Relaxed point defects in Hg2BiTe5K12 (R3m)

Each is one defect in a periodic cell, named by the atoms that it adds and removes. Nearby atoms may have rearranged, and its site needn't be the most stable one. Unless it was free, the lattice is the bulk crystal's, which may come from another functional.

One Te vacancy (Bi6Hg12K72Te29), relaxed in r2SCAN+rVV10:
119
Lattice="8.7147 5.0314 0 0 10.0629 0 2.9049 1.6771 56.8647" pbc="T T T"
Hg 2.926 5.021 0.006
Hg 8.697 5.021 0.006
Hg 5.811 10.086 0.006
K 2.896 1.672 1.347
K 5.811 6.721 1.347
K 8.726 11.735 1.347
Bi 2.9 5.035 2.756
Bi 8.721 5.035 2.756
Bi 5.811 10.057 2.756
K 5.811 3.355 3.863
K 2.906 8.386 3.967
K 8.715 8.386 3.967
Hg 2.982 1.721 4.872
Hg 5.81 6.621 4.873
Hg 8.639 11.784 4.873
K 2.844 5.067 6.307
K 8.776 5.067 6.307
K 5.81 9.993 6.307
Te 2.905 8.386 7.515
Te 8.715 8.386 7.515
K 2.852 1.647 8.583
K 5.81 6.769 8.583
K 8.767 11.71 8.583
K 5.809 3.354 11.034
K 2.904 8.385 10.99
K 8.714 8.385 10.99
Te 2.914 1.683 12.109
Te 5.809 6.696 12.109
Te 8.703 11.745 12.109
K 2.893 5.037 13.245
K 8.724 5.037 13.245
K 5.809 10.05 13.245
K 2.907 1.678 15.614
K 5.808 6.704 15.614
K 8.71 11.741 15.614
Te 2.902 5.031 16.748
Te 8.715 5.031 16.748
Te 5.808 10.061 16.748
K 5.808 3.354 17.891
K 2.904 8.385 17.891
K 8.713 8.385 17.891
K 2.903 5.031 20.237
K 8.714 5.031 20.237
K 5.808 10.062 20.237
Te 5.809 3.354 21.405
Te 2.904 8.385 21.406
Te 8.713 8.385 21.406
K 2.904 1.677 22.559
K 5.809 6.708 22.559
K 8.713 11.739 22.559
Hg 2.903 5.031 23.757
Hg 8.714 5.031 23.757
Hg 5.809 10.062 23.757
K 5.809 3.354 24.959
K 2.904 8.385 24.959
K 8.714 8.385 24.959
Te 2.904 1.676 26.116
Te 5.809 6.708 26.116
Te 8.714 11.739 26.116
K 2.904 5.031 27.279
K 8.714 5.031 27.279
K 5.809 10.062 27.279
K 2.904 1.677 29.625
K 5.809 6.708 29.625
K 8.714 11.74 29.625
Te 2.904 5.031 30.773
Te 8.714 5.031 30.773
Te 5.809 10.062 30.773
K 5.809 3.354 31.903
K 2.904 8.385 31.903
K 8.714 8.385 31.903
K 2.905 5.031 34.273
K 8.715 5.031 34.273
K 5.81 10.063 34.273
Te 5.81 3.354 35.408
Te 2.905 8.386 35.408
Te 8.715 8.386 35.408
K 2.905 1.677 36.552
K 5.81 6.709 36.552
K 8.715 11.74 36.552
K 5.811 3.355 38.899
K 2.906 8.386 38.899
K 8.715 8.386 38.899
Te 2.906 1.678 40.068
Te 5.811 6.709 40.068
Te 8.716 11.74 40.068
K 2.906 5.032 41.224
K 8.716 5.032 41.224
K 5.811 10.063 41.224
Hg 5.811 3.355 42.421
Hg 2.906 8.386 42.422
Hg 8.716 8.386 42.422
K 2.906 1.678 43.623
K 5.811 6.709 43.623
K 8.716 11.741 43.623
Te 2.906 5.032 44.782
Te 8.716 5.032 44.782
Te 5.811 10.064 44.782
K 5.811 3.355 45.943
K 2.906 8.386 45.943
K 8.716 8.386 45.943
K 2.906 5.032 48.293
K 8.716 5.032 48.293
K 5.811 10.064 48.293
Te 5.811 3.355 49.438
Te 2.906 8.387 49.438
Te 8.716 8.387 49.438
K 2.906 1.678 50.57
K 5.811 6.709 50.57
K 8.716 11.741 50.57
K 5.814 3.357 52.961
K 2.904 8.388 52.961
K 8.716 8.384 52.961
Bi 2.909 1.68 54.131
Bi 5.808 6.711 54.131
Bi 8.716 11.737 54.131
K 2.906 5.032 55.424
K 8.716 5.032 55.407
K 5.811 10.064 55.424
